Relaxed surfaces of MgSiO3 (P-1)

Miller indices refer to the conventional cell with roughly a = 7.4 Å, b = 6.9 Å, c = 6.6 Å, alpha = 90.1°, beta = 95.2°, gamma = 103.4°. A slab's termination, or an adsorbate's site, needn't be the most stable one. Unless it was free, the lattice is the bulk crystal's, which may come from another functional.

A (100) slab (12 Mg, 36 O and 12 Si atoms), relaxed in r2SCAN:
60
Lattice="6.5696 0 0 -0.0008 6.9397 0 0 0 29.6108" pbc="T T F"
O 5.297 2.449 7.235
Mg 3.471 2.55 7.906
O 1.473 2.546 8.099
Si 6.44 2.571 8.303
O 3.589 4.143 9.042
O 6.274 3.949 9.238
O 3.548 1.161 9.286
O 6.267 1.384 9.494
Mg 1.737 4.298 9.713
O 5.202 6.096 9.788
Si 4.869 4.539 9.93
Mg 1.704 1.098 9.999
Si 4.865 0.685 10.062
O 1.792 5.998 10.725
O 1.763 2.908 11.032
O 4.746 4.208 11.502
O 4.736 0.879 11.657
O 1.266 0.866 12.333
Si 1.633 6.237 12.309
Si 1.593 2.428 12.527
Mg 4.762 2.578 12.687
Mg 4.798 6.053 12.726
O 0.285 5.557 12.97
O 0.223 2.972 13.276
O 2.862 5.955 13.325
O 2.87 2.642 13.491
Si 0.018 4.384 14.12
O 4.986 0.779 14.316
O 5.006 4.483 14.303
Mg 3.011 0.874 14.845
Mg 3.075 4.376 14.766
O 1.08 0.767 15.307
O 1.1 4.472 15.294
Si 6.068 0.866 15.49
O 3.215 2.609 16.119
O 5.863 2.278 16.335
O 3.223 6.235 16.286
O 5.8 6.633 16.641
Mg 1.323 2.673 16.923
Mg 1.287 6.137 16.885
Si 4.493 2.822 17.084
O 4.82 4.384 17.277
Si 4.451 5.953 17.302
O 1.349 4.372 17.954
O 1.34 1.043 18.109
O 4.323 2.342 18.579
O 4.293 6.192 18.885
Si 1.221 4.566 19.549
Mg 4.382 4.152 19.611
Si 1.216 0.711 19.681
O 0.883 6.094 19.823
Mg 4.349 0.953 19.898
O 6.388 3.867 20.117
O 2.538 4.09 20.324
O 6.381 1.301 20.372
O 2.497 1.108 20.569
Si 6.215 2.68 21.308
O 4.613 2.704 21.512
Mg 2.615 2.701 21.705
O 0.789 2.801 22.376
